Relaxed structures from a DFT study of one H2 molecule on free-standing pristine monolayer 1H-MoSe2

They can include metastable forms, forms that only their symmetry keeps from distorting, and reference structures, such as a clean host or a free molecule. Many lattices were held, and may come from another functional. Learned potentials proposed many of the starting structures, and made any amorphous part.

A sheet (2 H, 27 Mo and 54 Se atoms), relaxed in r2SCAN+rVV10:
83
Lattice="14.8841 8.5933 0 -14.8841 8.5933 0 0 0 17" pbc="T T F"
Se 1.652 0.954 5.039
Se -3.309 3.818 5.04
Se -0.002 3.818 5.04
Se 3.306 3.818 5.039
Se 6.614 3.818 5.04
Se -8.271 6.683 5.04
Se -4.963 6.683 5.04
Se -1.655 6.682 5.04
Se 1.652 6.683 5.04
Se 4.96 6.683 5.04
Se 8.267 6.683 5.04
Se 11.575 6.682 5.04
Se -9.924 9.547 5.039
Se -6.617 9.547 5.04
Se -3.309 9.547 5.039
Se -0.002 9.547 5.039
Se 3.306 9.547 5.04
Se 6.614 9.547 5.04
Se 9.921 9.547 5.04
Se 13.229 9.547 5.04
Se -4.963 12.411 5.039
Se -1.656 12.411 5.039
Se 1.652 12.411 5.039
Se 4.96 12.411 5.04
Se 8.267 12.411 5.04
Se -0.002 15.276 5.039
Se 3.306 15.276 5.04
Mo -0.001 1.908 6.699
Mo 3.306 1.908 6.698
Mo -4.963 4.773 6.699
Mo -1.655 4.773 6.699
Mo 1.652 4.773 6.699
Mo 4.96 4.773 6.699
Mo 8.268 4.773 6.699
Mo -9.924 7.637 6.699
Mo -6.617 7.637 6.699
Mo -3.309 7.637 6.699
Mo -0.002 7.637 6.699
Mo 3.306 7.637 6.699
Mo 6.614 7.637 6.699
Mo 9.921 7.637 6.699
Mo 13.229 7.637 6.699
Mo -8.271 10.502 6.699
Mo -4.963 10.502 6.699
Mo -1.655 10.502 6.699
Mo 1.652 10.502 6.699
Mo 4.96 10.502 6.699
Mo 8.267 10.502 6.699
Mo 11.575 10.502 6.699
Mo -3.309 13.366 6.699
Mo -0.002 13.366 6.698
Mo 3.306 13.366 6.699
Mo 6.614 13.366 6.699
Mo 1.652 16.231 6.699
Se 1.653 0.954 8.358
Se -3.309 3.818 8.358
Se -0.001 3.818 8.358
Se 3.306 3.818 8.358
Se 6.614 3.818 8.358
Se -8.271 6.683 8.358
Se -4.963 6.683 8.358
Se -1.655 6.683 8.358
Se 1.652 6.683 8.358
Se 4.96 6.683 8.358
Se 8.268 6.683 8.358
Se 11.575 6.683 8.358
Se -9.924 9.547 8.358
Se -6.617 9.547 8.358
Se -3.309 9.547 8.358
Se -0.002 9.547 8.358
Se 3.306 9.547 8.358
Se 6.614 9.547 8.359
Se 9.921 9.547 8.358
Se 13.228 9.547 8.358
Se -4.963 12.411 8.358
Se -1.655 12.412 8.358
Se 1.652 12.412 8.358
Se 4.96 12.412 8.358
Se 8.267 12.412 8.358
Se -0.001 15.276 8.358
Se 3.306 15.276 8.358
H 14.391 8.785 11.521
H 0.1 0.109 11.961
